Relaxed crystal structures

Sc3Zr3In2 (R-3m), relaxed in r2SCAN:
{"group": "R-3m", "cell": {"a": 6.332, "c": 15.631}, "sites": [["In", "3a", 0, 0, 0], ["In", "3b", 0, 0, 0.5], ["Sc", "9e", 0.5, 0, 0], ["Zr", "9d", 0.5, 0, 0.5]]}

Sc5Os4In (P4/m), relaxed in r2SCAN:
{"group": "P4/m", "cell": {"a": 7.267, "c": 3.297}, "sites": [["In", "1a", 0, 0, 0], ["Os", "4j", 0.3941, 0.1999, 0], ["Sc", "4k", 0.1099, 0.3237, 0.5], ["Sc", "1d", 0.5, 0.5, 0.5]]}

Sc4Ru3In (P4/mmm), relaxed in r2SCAN:
{"group": "P4/mmm", "cell": {"a": 6.521, "c": 3.314}, "sites": [["In", "1a", 0, 0, 0], ["Ru", "1c", 0.5, 0.5, 0], ["Ru", "2f", 0, 0.5, 0], ["Sc", "4k", 0.2653, 0.2653, 0.5]]}

Sc4Os3In (P4/mmm), relaxed in r2SCAN:
{"group": "P4/mmm", "cell": {"a": 6.525, "c": 3.315}, "sites": [["In", "1a", 0, 0, 0], ["Os", "1c", 0.5, 0.5, 0], ["Os", "2f", 0, 0.5, 0], ["Sc", "4k", 0.2648, 0.2648, 0.5]]}

Sc4Os3In (Cmmm), relaxed in r2SCAN:
{"group": "Cmmm", "cell": {"a": 6.601, "b": 12.918, "c": 3.311}, "sites": [["In", "2a", 0, 0, 0], ["Os", "2b", 0.5, 0, 0], ["Os", "4i", 0, 0.2446, 0], ["Sc", "8q", 0.2702, 0.1326, 0.5]]}
